Relaxed structures from a DFT study of interstitial H in amorphous In-Ga-Zn oxide (In:Ga:Zn = 1:1:4)

They can include metastable forms and reference structures, such as a clean host or a free molecule. Learned potentials proposed many of the starting structures, and made any amorphous part.

A periodic cell (Ga12HIn12O84Zn48, charge -1), relaxed in HSE06:
157
Lattice="12.5053 0 0 0 12.5053 0 0 0 12.5053" pbc="T T T"
O 1.159 1.901 0.262
Zn 11.149 7.385 0.43
Zn 3.6 8.445 0.494
O 5.172 10.936 0.523
Ga 3.685 5.152 0.626
In 7.794 5.428 0.607
O 9.918 5.71 0.61
O 10.51 12.101 0.749
O 5.49 8.009 0.783
Zn 1.151 9.426 0.751
Zn 6.609 9.674 0.834
O 6.148 2.853 1.107
O 1.783 5.273 1.067
In 10.841 1.737 1.237
O 0.549 11.167 1.15
Ga 7.394 1.53 1.311
Zn 1.161 3.472 1.46
Zn 1.365 0.419 1.57
O 8.962 2.317 1.872
O 2.378 8.41 2.026
O 3.176 0.71 2.08
O 11.759 3.514 2.149
In 4.835 12.059 2.158
Zn 10.741 5.139 2.337
Zn 1.224 6.768 2.32
O 11.717 6.858 2.303
O 4.296 5.162 2.404
Zn 5.423 6.893 2.449
O 7.069 5.839 2.451
O 6.604 0.48 2.632
Zn 5.925 4.025 2.602
O 7.219 9.795 2.605
O 12.235 0.835 2.682
In 11.501 11.36 2.695
O 1.828 3.189 3.38
O 11.982 9.419 3.418
Zn 3.264 8.913 3.647
O 4.414 10.63 3.576
Zn 8.875 3.161 3.676
Ga 11.017 7.866 3.687
O 9.19 8.072 3.703
Zn 2.996 1.668 3.773
Ga 8.596 9.832 3.779
O 9.701 11.289 3.76
Zn 2.97 4.771 3.931
O 9.575 4.985 3.901
In 12.295 2.713 4.021
O 6.989 3.281 4.022
Zn 8.147 6.314 4.011
O 4.954 7.879 4.044
Zn 5.956 9.567 4.072
O 1.715 6.264 4.157
Zn 6.308 1.437 4.324
O 10.21 1.967 4.43
O 4.592 2.309 4.661
Zn 9.232 0.327 4.786
Zn 0.626 9.626 4.991
O 11.359 6.881 5.195
O 2.615 0.358 5.265
O 2.549 9.678 5.289
O 7.463 10.06 5.306
Zn 3.739 11.274 5.335
O 12.39 11.388 5.377
H 5.261 12.381 5.425
Zn 5.832 4 5.464
O 12.172 4.383 5.503
O 4.133 5.098 5.532
O 6.876 5.835 5.5
Ga 0.558 6.166 5.562
O 7.594 0.761 5.699
Zn 5.047 6.847 5.702
Zn 10.283 4.999 5.762
O 0.071 1.788 5.854
Ga 0.972 0.201 6.064
Zn 4.043 1.811 6.435
Zn 10.708 1.963 6.381
O 0.693 8.142 6.355
O 9.991 9.334 6.398
Zn 10.892 11.06 6.568
In 6.459 11.745 6.735
Ga 8.262 9.213 6.84
O 9.428 3.349 6.907
Zn 11.267 7.983 6.87
O 9.974 0.268 7.018
O 4.75 10.446 7.023
O 2.475 2.934 7.068
O 6.016 2.928 7.103
Zn 0.546 3.413 7.077
Zn 3.095 4.748 7.117
Ga 7.656 6.14 7.144
O 9.486 6.249 7.094
O 7.075 7.888 7.228
In 2.475 8.774 7.224
O 1.225 5.589 7.294
O 4.241 7.649 7.346
In 7.857 1.96 7.488
O 1.143 0.189 7.868
O 7.399 10.321 8.029
O 4.062 0.777 8.113
In 5.667 9.009 8.398
O 11.356 10.793 8.44
Zn 2.29 1.57 8.475
Zn 3.795 11.425 8.464
O 6.859 0.352 8.558
O 7.015 5.284 8.61
O 11.977 2.926 8.66
Zn 10.172 3.586 8.724
Zn 5.624 3.925 8.714
O 2.291 10.268 8.697
O 11.758 7.507 8.79
O 3.906 4.857 8.937
Ga 0.759 6.418 8.907
Zn 9.984 6.699 8.94
In 10.336 0.175 9.105
Zn 0.597 11.387 9.12
Zn 3.895 6.757 9.17
O 2.124 7.636 9.209
O 9.104 1.95 9.304
O 9.119 8.364 9.468
Zn 5.271 0.994 9.64
O 5.271 10.73 9.848
Zn 7.396 11.251 9.768
O 9.921 5.083 9.916
In 10.894 9.432 9.95
O 5.29 7.744 10.037
O 2.039 2.366 10.167
O 6.067 2.681 10.19
Zn 7.946 5.308 10.218
Zn 2.687 4.18 10.287
O 1.024 5.269 10.332
O 9.315 11.342 10.28
O 12.008 0.31 10.408
Zn 1.848 9.202 10.358
In 0.046 2.308 10.618
O 0.174 10.184 10.766
Zn 7.95 2.136 10.861
O 4.03 0.369 11.122
Ga 8.535 8.484 11.234
Ga 4.328 11.081 11.429
O 7.582 6.919 11.539
O 8.135 3.982 11.652
Zn 10.159 4.361 11.724
Ga 5.576 7.016 11.674
O 2.95 9.843 11.81
O 7.663 10.002 11.776
Zn 2.91 1.72 11.894
O 11.018 2.712 11.901
Zn 5.567 3.397 11.881
Zn 1.469 6.336 11.871
O 10.23 8.7 11.913
O 3.576 3.645 12.032
O 3.495 6.68 12.006
Zn 12.007 11.62 11.985
O 7.761 0.738 12.194
Zn 8.902 11.644 12.176
O 5.684 5.325 12.413
O 0.487 7.827 12.446

A periodic cell (Ga12In12O84Zn48), relaxed in r2SCAN:
156
Lattice="12.5053 0 0 0 12.5053 0 0 0 12.5053" pbc="T T T"
O 1.134 1.908 0.238
Zn 11.158 7.388 0.379
Zn 3.601 8.44 0.485
O 5.134 10.871 0.492
Ga 3.677 5.14 0.626
In 7.802 5.425 0.602
O 9.928 5.71 0.579
O 10.513 12.083 0.747
O 5.492 7.996 0.781
Zn 1.141 9.413 0.755
Zn 6.614 9.666 0.824
O 6.101 2.801 1.101
O 1.771 5.271 1.068
O 0.548 11.159 1.147
In 10.837 1.721 1.215
Ga 7.386 1.502 1.256
Zn 1.359 0.411 1.548
Zn 1.162 3.466 1.451
O 8.938 2.321 1.822
O 3.179 0.758 1.996
O 2.376 8.396 2.023
O 11.753 3.502 2.13
In 4.808 12.047 2.105
Zn 10.742 5.128 2.305
Zn 1.225 6.754 2.328
O 11.725 6.844 2.252
O 4.285 5.166 2.412
O 7.052 5.838 2.449
Zn 5.415 6.91 2.459
O 6.633 0.411 2.577
Zn 5.92 4.041 2.553
O 7.176 9.776 2.617
O 12.247 0.836 2.682
In 11.505 11.357 2.74
O 1.834 3.187 3.377
O 11.967 9.383 3.386
Zn 8.861 3.153 3.62
Ga 10.994 7.834 3.641
O 4.422 10.694 3.633
O 9.164 8.053 3.688
Zn 3.244 8.879 3.657
Zn 2.974 1.646 3.751
Ga 8.571 9.814 3.781
O 9.67 11.275 3.782
Zn 2.963 4.77 3.928
O 9.561 4.965 3.862
In 12.285 2.686 4.009
O 6.968 3.286 3.988
Zn 8.144 6.311 3.995
O 4.941 7.887 4.062
Zn 5.932 9.581 4.115
Zn 6.313 1.448 4.176
O 1.713 6.261 4.167
O 10.144 1.927 4.409
O 4.6 2.138 4.675
Zn 9.149 0.306 4.793
Zn 0.566 9.574 4.981
O 2.524 0.291 5.132
O 11.311 6.822 5.142
O 2.491 9.597 5.293
O 7.457 10.067 5.346
Zn 3.579 11.235 5.318
O 12.321 11.361 5.312
Zn 5.86 4.019 5.438
O 12.148 4.346 5.494
O 4.147 5.085 5.53
O 6.88 5.816 5.479
Ga 0.521 6.133 5.547
O 7.418 0.71 5.658
Zn 10.254 4.981 5.73
Zn 5.055 6.857 5.723
O 0.022 1.747 5.863
Ga 0.93 0.157 6.016
O 0.598 8.091 6.335
Zn 10.66 1.946 6.352
O 9.964 9.299 6.397
Zn 4.157 1.904 6.503
Zn 10.825 11.047 6.517
O 4.796 10.688 6.814
In 6.599 11.695 6.809
O 9.397 3.35 6.882
Zn 11.176 7.886 6.851
Ga 8.25 9.142 6.879
O 9.836 0.255 6.967
O 2.477 2.915 7.02
O 5.981 2.933 7.085
Zn 0.536 3.378 7.06
Zn 3.071 4.742 7.098
Ga 7.652 6.116 7.133
O 9.487 6.261 7.086
O 7.003 7.851 7.195
In 2.359 8.687 7.243
O 1.202 5.555 7.29
O 4.225 7.716 7.352
In 7.833 1.963 7.497
O 1.256 0.094 7.804
O 4.097 0.793 8.101
O 7.397 10.239 8.11
Zn 2.284 1.561 8.437
In 5.623 9.007 8.416
O 11.359 10.842 8.374
Zn 3.723 11.448 8.359
O 6.902 0.33 8.61
O 11.969 2.858 8.629
O 7.016 5.24 8.59
Zn 10.188 3.58 8.697
Zn 5.592 3.921 8.723
O 2.323 10.208 8.693
O 11.729 7.478 8.785
O 3.882 4.852 8.921
Ga 0.701 6.351 8.922
Zn 9.953 6.685 8.971
In 10.344 0.194 9.083
Zn 0.611 11.384 9.11
Zn 3.86 6.746 9.194
O 2.074 7.577 9.215
O 9.111 1.96 9.29
O 9.08 8.361 9.413
Zn 5.273 0.952 9.665
O 5.207 10.713 9.776
O 9.922 5.052 9.905
In 10.853 9.468 9.901
Zn 7.398 11.2 9.851
O 5.272 7.716 10.039
O 2.069 2.328 10.142
O 6.062 2.664 10.17
Zn 7.935 5.266 10.204
Zn 2.687 4.154 10.287
O 0.985 5.197 10.348
O 9.362 11.313 10.273
O 12.043 0.297 10.385
Zn 1.787 9.138 10.372
In 0.068 2.311 10.628
O 0.156 10.187 10.718
Zn 7.955 2.126 10.844
O 4.036 0.346 11.125
Ga 8.508 8.466 11.196
Ga 4.281 11.04 11.388
O 7.568 6.896 11.51
O 8.125 3.959 11.646
Zn 10.16 4.34 11.718
Ga 5.561 6.987 11.676
O 7.622 10.007 11.714
O 2.909 9.812 11.795
Zn 2.917 1.693 11.912
O 10.969 2.667 11.855
Zn 5.558 3.371 11.866
Zn 1.452 6.31 11.863
O 10.204 8.69 11.875
O 3.561 3.626 12.03
O 3.483 6.665 11.992
Zn 12.015 11.61 11.973
O 7.746 0.698 12.139
Zn 8.934 11.633 12.166
O 5.675 5.293 12.424
O 0.494 7.846 12.37

A periodic cell (Ga12HIn12O84Zn48, charge +1), relaxed in r2SCAN:
157
Lattice="12.5053 0 0 0 12.5053 0 0 0 12.5053" pbc="T T T"
O 0.482 7.771 0.026
O 1.132 1.899 0.231
Zn 11.117 7.344 0.394
Ga 3.674 5.147 0.596
In 7.808 5.494 0.573
O 9.926 5.7 0.579
Zn 3.624 8.447 0.556
O 5.148 10.884 0.568
O 5.518 8.003 0.744
Zn 1.165 9.428 0.743
Zn 6.645 9.671 0.849
O 10.527 12.095 0.758
O 1.77 5.247 1.016
O 6.025 2.719 1.103
O 0.556 11.165 1.148
Ga 7.474 1.586 1.235
In 10.867 1.734 1.218
Zn 1.175 3.456 1.436
Zn 1.357 0.411 1.552
O 8.986 2.453 1.786
In 4.911 12.379 1.891
O 3.156 0.82 2.026
O 2.366 8.372 2.029
O 11.772 3.516 2.124
Zn 1.122 6.783 2.111
Zn 10.712 5.11 2.326
O 11.662 6.831 2.296
O 4.294 5.179 2.374
O 7.075 5.841 2.442
Zn 5.449 6.915 2.407
Zn 5.928 4.049 2.503
O 6.769 0.475 2.576
O 7.161 9.597 2.639
O 12.251 0.833 2.69
In 11.483 11.35 2.728
O 1.848 3.209 3.379
O 11.999 9.391 3.381
Zn 8.869 3.184 3.641
Ga 10.999 7.865 3.679
Zn 2.958 1.648 3.82
O 9.179 8.053 3.765
O 9.655 11.222 3.785
O 4.956 11.267 3.825
Zn 2.973 4.777 3.869
O 9.573 4.983 3.907
Zn 2.904 8.138 3.881
Ga 8.502 9.784 3.89
In 12.293 2.696 3.995
O 6.969 3.335 3.964
Zn 8.157 6.338 4.005
O 4.854 7.827 4.027
O 1.792 6.414 4.105
Zn 5.856 9.441 4.09
H 5.82 11.649 4.055
Zn 6.354 1.503 4.198
O 10.133 1.909 4.371
Zn 9.121 0.292 4.698
O 4.614 2.111 4.69
Zn 0.66 9.665 4.919
O 2.501 0.219 5.111
O 11.369 6.868 5.188
O 2.62 9.579 5.172
O 7.29 10.138 5.274
Zn 3.643 11.226 5.346
O 12.311 11.359 5.339
Zn 5.858 4.032 5.423
O 12.219 4.391 5.446
O 4.137 5.088 5.474
O 6.871 5.848 5.489
Ga 0.579 6.174 5.511
O 7.448 0.707 5.642
Zn 10.308 5.011 5.747
Zn 5.092 6.83 5.72
O 0.006 1.761 5.842
Ga 0.916 0.17 6.018
Zn 10.632 1.896 6.315
O 0.698 8.175 6.284
Zn 4.218 1.903 6.536
O 9.922 9.291 6.5
Zn 10.811 11.03 6.534
Zn 11.311 8.014 6.828
In 6.758 11.566 6.765
O 9.419 3.328 6.866
O 4.837 10.686 6.881
O 9.844 0.224 6.999
O 2.478 2.906 6.969
Zn 0.539 3.381 7.028
O 5.999 2.934 7.059
Zn 3.09 4.719 7.054
Ga 7.659 6.089 7.144
O 9.496 6.239 7.103
O 1.266 5.619 7.232
In 2.44 8.77 7.208
O 4.264 7.721 7.294
O 7.088 7.834 7.344
In 7.841 1.934 7.483
Ga 8.539 8.915 7.587
O 1.192 0.151 7.81
O 4.081 0.849 8.158
O 7.427 10.222 8.24
Zn 2.263 1.591 8.417
In 5.616 9.04 8.386
O 11.397 10.793 8.4
Zn 3.812 11.494 8.4
O 6.9 0.306 8.568
O 12.012 2.925 8.632
O 7.039 5.178 8.584
Zn 10.199 3.55 8.682
Zn 5.604 3.889 8.715
O 2.367 10.277 8.664
O 11.801 7.514 8.765
O 3.899 4.841 8.874
Ga 0.795 6.399 8.867
Zn 10.114 6.582 8.931
In 10.347 0.156 9.094
Zn 3.913 6.731 9.115
Zn 0.637 11.405 9.113
O 2.151 7.636 9.169
O 9.129 1.94 9.281
O 9.171 8.337 9.327
Zn 5.297 0.948 9.688
O 5.212 10.75 9.827
O 9.929 5.018 9.922
In 10.997 9.425 9.94
Zn 7.375 11.268 9.905
O 5.255 7.746 10.009
O 2.074 2.335 10.141
O 6.089 2.656 10.168
Zn 7.95 5.249 10.194
Zn 2.707 4.157 10.253
O 1.043 5.251 10.29
Zn 1.936 9.201 10.327
O 9.379 11.281 10.29
O 12.056 0.284 10.382
In 0.07 2.308 10.61
Zn 7.978 2.137 10.823
O 0.264 10.177 10.763
Ga 8.508 8.494 11.144
O 4.117 0.381 11.242
O 7.579 6.922 11.438
Ga 4.312 11.055 11.443
Ga 5.542 7.003 11.638
O 8.11 3.961 11.666
Zn 10.147 4.306 11.741
O 7.633 10.008 11.721
O 10.974 2.645 11.843
Zn 1.484 6.348 11.801
O 10.225 8.611 11.777
O 2.949 9.819 11.835
Zn 2.915 1.723 11.901
Zn 5.582 3.382 11.858
O 3.585 3.644 11.994
O 3.494 6.689 11.991
Zn 12.059 11.639 11.981
O 7.782 0.719 12.139
Zn 8.967 11.655 12.164
O 5.697 5.31 12.402

A periodic cell (Ga12HIn12O84Zn48, charge +1), relaxed in HSE06:
157
Lattice="12.5053 0 0 0 12.5053 0 0 0 12.5053" pbc="T T T"
O 0.478 7.763 0.033
O 1.153 1.879 0.25
Zn 11.114 7.342 0.401
Zn 3.615 8.438 0.534
Ga 3.671 5.146 0.586
In 7.813 5.507 0.56
O 9.924 5.7 0.584
O 5.151 10.902 0.567
O 5.507 8.003 0.735
Zn 1.167 9.428 0.731
O 10.515 12.103 0.745
Zn 6.63 9.665 0.852
O 1.773 5.236 1.015
O 6.046 2.742 1.096
O 0.533 11.158 1.13
Ga 7.463 1.585 1.241
In 10.865 1.739 1.221
Zn 1.171 3.444 1.446
Zn 1.346 0.399 1.562
O 8.988 2.416 1.801
In 4.897 12.343 1.926
O 2.367 8.376 2.016
O 3.14 0.738 2.098
O 11.77 3.509 2.145
Zn 1.123 6.784 2.101
Zn 10.721 5.115 2.328
O 11.661 6.843 2.304
O 4.295 5.175 2.358
O 7.085 5.844 2.423
Zn 5.45 6.905 2.391
Zn 5.941 4.057 2.495
O 6.735 0.486 2.575
O 7.166 9.583 2.637
O 12.22 0.817 2.684
In 11.448 11.343 2.666
O 1.842 3.191 3.391
O 11.982 9.419 3.388
Zn 8.869 3.184 3.641
Ga 11.005 7.879 3.681
O 9.188 8.06 3.765
O 9.648 11.225 3.75
O 4.97 11.252 3.844
Zn 2.954 1.63 3.85
Zn 2.973 4.77 3.859
O 9.573 4.983 3.904
Zn 2.91 8.135 3.865
Ga 8.505 9.785 3.879
In 12.289 2.686 3.998
O 6.965 3.336 3.965
Zn 8.16 6.337 3.995
O 4.859 7.819 4.016
O 1.795 6.411 4.097
Zn 5.869 9.427 4.09
H 5.831 11.627 4.074
Zn 6.35 1.507 4.21
O 10.131 1.91 4.382
Zn 9.121 0.292 4.673
O 4.613 2.104 4.705
Zn 0.66 9.686 4.921
O 2.511 0.223 5.183
O 11.384 6.879 5.182
O 2.624 9.572 5.16
O 7.3 10.143 5.262
Zn 3.641 11.216 5.349
Zn 5.866 4.028 5.433
O 12.222 4.395 5.442
O 12.329 11.352 5.412
O 4.138 5.078 5.471
O 6.876 5.854 5.495
Ga 0.585 6.176 5.501
O 7.452 0.688 5.641
Zn 10.319 5.011 5.735
Zn 5.087 6.817 5.707
O 0.002 1.765 5.836
Ga 0.913 0.18 6.058
Zn 10.626 1.88 6.318
O 0.712 8.182 6.279
Zn 4.208 1.91 6.55
O 9.929 9.286 6.52
Zn 10.814 11.026 6.569
Zn 11.33 8.019 6.82
In 6.77 11.55 6.757
O 9.399 3.302 6.87
O 4.857 10.679 6.881
O 9.848 0.216 7.021
O 2.472 2.912 6.99
Zn 0.533 3.381 7.025
O 6.008 2.93 7.067
Zn 3.086 4.72 7.054
Ga 7.668 6.09 7.143
O 9.503 6.221 7.098
O 1.272 5.637 7.219
In 2.45 8.774 7.19
O 4.273 7.737 7.283
O 7.112 7.833 7.357
In 7.837 1.918 7.477
Ga 8.557 8.912 7.612
O 1.13 0.202 7.852
O 4.068 0.841 8.166
O 7.425 10.212 8.232
Zn 2.269 1.593 8.434
In 5.633 9.026 8.377
O 11.367 10.774 8.441
Zn 3.849 11.48 8.405
O 6.888 0.301 8.541
O 12.002 2.96 8.636
O 7.048 5.191 8.584
O 2.359 10.296 8.617
Zn 10.175 3.538 8.68
Zn 5.618 3.904 8.713
O 11.811 7.512 8.764
O 3.905 4.851 8.868
Ga 0.817 6.417 8.852
Zn 10.128 6.572 8.915
In 10.311 0.136 9.107
Zn 3.917 6.742 9.103
O 2.163 7.659 9.145
Zn 0.612 11.406 9.106
O 9.113 1.926 9.283
O 9.188 8.333 9.338
Zn 5.293 0.966 9.678
O 5.22 10.739 9.834
O 9.921 5.02 9.915
In 11.036 9.376 9.942
Zn 7.358 11.268 9.89
O 5.265 7.746 10.001
O 2.041 2.355 10.148
O 6.087 2.664 10.168
Zn 2.703 4.168 10.244
Zn 7.952 5.267 10.199
O 1.061 5.284 10.274
Zn 1.964 9.238 10.292
O 9.327 11.296 10.292
O 12.009 0.293 10.383
In 0.044 2.298 10.582
Zn 7.967 2.144 10.826
O 0.274 10.176 10.755
Ga 8.525 8.506 11.149
O 4.101 0.379 11.223
O 7.591 6.937 11.443
Ga 4.319 11.068 11.445
Ga 5.55 7.01 11.632
O 8.115 3.973 11.669
Zn 10.144 4.312 11.732
O 7.644 9.995 11.748
Zn 1.485 6.346 11.807
O 10.242 8.616 11.771
O 2.962 9.825 11.821
Zn 2.902 1.733 11.875
O 11.022 2.679 11.875
Zn 5.585 3.398 11.859
O 3.592 3.651 11.983
O 3.497 6.682 11.986
Zn 12.046 11.639 11.967
O 7.769 0.73 12.148
Zn 8.942 11.661 12.165
O 5.71 5.326 12.39

A periodic cell (Ga12HIn12O84Zn48, charge +1), relaxed in r2SCAN:
157
Lattice="12.5053 0 0 0 12.5053 0 0 0 12.5053" pbc="T T T"
O 0.518 7.77 0.057
O 1.201 1.873 0.272
Zn 11.126 7.36 0.376
Zn 3.622 8.467 0.539
Ga 3.718 5.163 0.618
O 9.929 5.697 0.579
O 5.115 10.918 0.616
In 7.795 5.44 0.666
O 10.525 12.099 0.719
O 5.495 8.008 0.786
Zn 1.182 9.438 0.766
Zn 6.598 9.666 0.81
O 1.82 5.256 1.045
In 10.928 1.737 1.148
O 6.029 2.694 1.063
O 0.566 11.177 1.112
Ga 7.466 1.543 1.191
Zn 1.197 3.461 1.412
Zn 1.448 0.381 1.553
O 9.015 2.405 1.704
O 2.398 8.394 2.046
O 11.792 3.525 2.098
Zn 1.144 6.809 2.098
O 3.235 0.591 2.173
Zn 10.716 5.112 2.307
O 11.677 6.833 2.276
In 5.012 12.077 2.277
O 4.344 5.163 2.431
O 7.377 6.377 2.443
Zn 5.517 6.927 2.478
O 6.844 0.513 2.596
Zn 5.518 3.612 2.622
O 7.006 9.839 2.648
O 12.289 0.85 2.655
In 11.501 11.393 2.664
H 8.638 7.722 2.939
O 1.87 3.212 3.369
O 9.26 8.356 3.369
O 12.032 9.455 3.377
Zn 8.932 3.005 3.549
Ga 11.067 7.919 3.62
Ga 8.44 10.048 3.722
Zn 2.967 1.642 3.771
O 9.687 11.352 3.753
O 7.004 3.458 3.896
Zn 2.907 4.821 3.894
O 9.582 4.858 3.879
Zn 2.944 8.158 3.896
In 12.299 2.705 3.971
Zn 7.754 5.421 4.047
O 1.764 6.468 4.103
O 4.904 7.873 4.089
Zn 6.41 1.454 4.225
Zn 5.782 9.588 4.192
O 5.098 11.388 4.239
O 10.216 1.91 4.418
O 4.676 2.299 4.527
Zn 9.241 0.308 4.904
Zn 0.655 9.671 4.948
O 11.304 6.913 5.126
O 2.598 9.573 5.211
O 2.651 0.409 5.336
O 7.475 10.05 5.347
O 12.214 4.447 5.412
Zn 3.588 11.225 5.382
O 12.427 11.416 5.353
Zn 5.666 3.948 5.474
O 4.037 5.141 5.495
Ga 0.544 6.233 5.513
O 6.734 5.667 5.64
O 7.465 0.728 5.681
Zn 10.299 5.028 5.71
O 0.062 1.829 5.833
Zn 5.069 6.851 5.785
Ga 0.962 0.248 6.085
O 0.66 8.158 6.297
O 9.994 9.308 6.335
Zn 4.051 1.828 6.399
Zn 10.709 2 6.395
Zn 10.905 11.03 6.507
In 6.536 11.649 6.696
O 9.933 0.249 6.926
O 9.359 3.344 6.851
Zn 11.237 7.96 6.857
Ga 8.286 9.141 6.861
O 2.494 2.946 7.012
Zn 0.564 3.458 7.009
O 4.779 10.564 6.969
O 5.896 2.864 7.076
Zn 3.064 4.779 7.117
O 9.494 6.231 7.077
Ga 7.665 6.092 7.183
O 7.036 7.833 7.158
In 2.417 8.756 7.246
O 1.211 5.624 7.255
O 4.23 7.699 7.37
In 7.793 1.967 7.493
O 1.114 0.239 7.887
O 4.081 0.772 8.076
O 7.414 10.248 8.065
Zn 2.327 1.589 8.444
In 5.671 9.002 8.416
O 11.367 10.805 8.377
O 6.87 0.31 8.533
O 11.935 2.951 8.537
Zn 3.816 11.437 8.494
O 7.024 5.2 8.623
Zn 10.127 3.619 8.664
Zn 5.574 3.912 8.697
O 2.304 10.286 8.678
O 11.736 7.502 8.758
O 3.885 4.875 8.92
Ga 0.729 6.406 8.894
Zn 9.969 6.679 8.956
In 10.32 0.158 9.053
Zn 0.598 11.402 9.116
Zn 3.87 6.768 9.21
O 2.094 7.638 9.215
O 9.112 1.949 9.257
O 9.08 8.347 9.408
Zn 5.288 0.971 9.62
Zn 7.382 11.228 9.793
O 9.888 5.058 9.911
In 10.865 9.45 9.902
O 5.265 10.715 9.875
O 5.311 7.711 10.033
O 2.045 2.378 10.132
O 6.078 2.67 10.147
O 9.331 11.292 10.241
Zn 2.693 4.19 10.292
O 1.004 5.249 10.313
Zn 7.914 5.288 10.252
O 12.003 0.306 10.371
Zn 1.861 9.221 10.355
In 0.03 2.328 10.492
O 0.173 10.167 10.734
Zn 7.967 2.143 10.809
O 4.042 0.37 11.095
Ga 8.515 8.465 11.195
O 7.574 6.897 11.533
Ga 4.321 11.093 11.478
O 8.09 3.96 11.693
Zn 10.138 4.339 11.719
Ga 5.579 7.004 11.688
O 11.033 2.711 11.813
Zn 5.588 3.399 11.84
Zn 1.503 6.345 11.811
O 2.944 9.837 11.822
O 7.658 9.999 11.766
Zn 2.916 1.716 11.852
O 10.227 8.67 11.854
O 3.595 3.65 12.011
O 3.514 6.687 11.985
Zn 12.04 11.62 11.951
O 7.782 0.708 12.092
Zn 8.942 11.624 12.137
O 5.695 5.311 12.493

A periodic cell (Ga12HIn12O84Zn48, charge +1), relaxed in HSE06:
157
Lattice="12.5053 0 0 0 12.5053 0 0 0 12.5053" pbc="T T T"
O 0.515 7.764 0.063
O 1.215 1.855 0.312
Zn 11.124 7.364 0.382
Zn 3.614 8.459 0.522
Ga 3.714 5.161 0.604
In 7.802 5.463 0.647
O 9.931 5.701 0.582
O 5.109 10.928 0.615
O 10.523 12.11 0.708
O 5.488 8.01 0.772
Zn 1.186 9.44 0.756
Zn 6.586 9.671 0.817
O 1.822 5.248 1.041
In 10.938 1.744 1.146
O 6.05 2.702 1.052
O 0.548 11.172 1.104
Ga 7.467 1.537 1.194
Zn 1.194 3.451 1.431
Zn 1.435 0.369 1.577
O 9.026 2.367 1.716
O 2.397 8.399 2.035
O 11.788 3.518 2.122
Zn 1.148 6.809 2.088
O 3.215 0.567 2.219
Zn 10.724 5.12 2.309
O 11.678 6.845 2.285
In 4.987 12.082 2.266
O 4.344 5.154 2.41
O 7.368 6.345 2.432
Zn 5.519 6.921 2.46
O 6.804 0.521 2.585
Zn 5.552 3.636 2.596
O 7.041 9.807 2.647
In 11.468 11.39 2.617
O 12.256 0.836 2.658
H 8.658 7.729 2.952
O 1.861 3.201 3.389
O 9.274 8.352 3.389
O 12.017 9.484 3.386
Zn 8.943 3.008 3.545
Ga 11.084 7.931 3.626
Ga 8.453 10.042 3.731
O 9.683 11.357 3.741
Zn 2.969 1.638 3.803
O 6.999 3.445 3.894
Zn 2.908 4.817 3.886
O 9.578 4.861 3.875
Zn 2.952 8.159 3.882
In 12.291 2.692 3.978
Zn 7.747 5.408 4.044
O 1.768 6.465 4.096
O 4.909 7.862 4.075
Zn 6.401 1.441 4.233
Zn 5.799 9.576 4.171
O 5.076 11.35 4.191
O 10.213 1.917 4.438
O 4.676 2.279 4.566
Zn 9.248 0.31 4.908
Zn 0.667 9.695 4.943
O 11.323 6.926 5.128
O 2.607 9.569 5.202
O 2.651 0.401 5.372
O 12.216 4.452 5.407
O 7.485 10.046 5.35
Zn 3.596 11.223 5.365
O 12.45 11.41 5.423
Zn 5.67 3.931 5.481
O 4.038 5.127 5.492
Ga 0.555 6.235 5.506
O 6.736 5.66 5.643
O 7.458 0.704 5.688
Zn 10.312 5.047 5.694
O 0.06 1.829 5.831
Zn 5.065 6.834 5.767
Ga 0.966 0.261 6.119
O 0.681 8.163 6.287
O 9.995 9.307 6.348
Zn 4.044 1.824 6.425
Zn 10.705 1.997 6.411
Zn 10.907 11.029 6.527
In 6.561 11.634 6.716
O 9.93 0.242 6.936
O 9.326 3.318 6.858
Zn 11.269 7.984 6.853
Ga 8.289 9.131 6.856
O 2.486 2.945 7.036
Zn 0.562 3.463 6.999
O 4.802 10.574 6.963
O 5.91 2.863 7.093
Zn 3.063 4.772 7.115
O 9.49 6.21 7.074
O 1.219 5.636 7.242
Ga 7.666 6.082 7.18
O 7.051 7.825 7.162
In 2.428 8.763 7.228
O 4.237 7.715 7.354
In 7.786 1.95 7.494
O 1.085 0.277 7.92
O 4.075 0.774 8.103
O 7.413 10.225 8.069
In 5.678 8.989 8.404
O 11.342 10.797 8.4
O 6.874 0.297 8.532
Zn 2.334 1.593 8.471
O 11.909 2.974 8.518
Zn 3.837 11.428 8.49
O 7.026 5.217 8.631
O 2.297 10.299 8.637
Zn 10.091 3.619 8.655
Zn 5.587 3.922 8.703
O 11.75 7.507 8.748
O 3.887 4.878 8.915
Ga 0.748 6.426 8.876
Zn 9.993 6.677 8.936
In 10.284 0.137 9.056
Zn 0.578 11.402 9.1
Zn 3.875 6.774 9.192
O 2.107 7.658 9.19
O 9.105 1.932 9.26
O 9.105 8.338 9.43
Zn 5.291 0.975 9.63
Zn 7.37 11.207 9.799
O 9.883 5.064 9.905
In 10.868 9.444 9.917
O 5.258 10.706 9.877
O 5.314 7.712 10.023
O 1.998 2.392 10.149
O 6.082 2.672 10.151
O 9.316 11.28 10.245
Zn 2.683 4.192 10.281
O 1.017 5.281 10.293
Zn 7.922 5.305 10.256
Zn 1.874 9.25 10.324
O 11.956 0.317 10.364
In 12.491 2.323 10.439
O 0.174 10.17 10.723
Zn 7.962 2.15 10.813
O 4.031 0.37 11.101
Ga 8.526 8.473 11.204
O 7.577 6.912 11.534
Ga 4.319 11.099 11.479
O 8.1 3.973 11.699
Zn 10.139 4.346 11.712
Ga 5.579 7.01 11.679
Zn 2.892 1.725 11.846
O 11.083 2.744 11.836
Zn 5.587 3.41 11.84
Zn 1.5 6.342 11.815
O 2.945 9.84 11.811
O 7.66 9.993 11.778
O 10.23 8.687 11.867
Zn 12.04 11.63 11.939
O 3.599 3.657 11.997
O 3.515 6.684 11.98
O 7.781 0.712 12.096
Zn 8.934 11.629 12.137
O 5.703 5.323 12.479
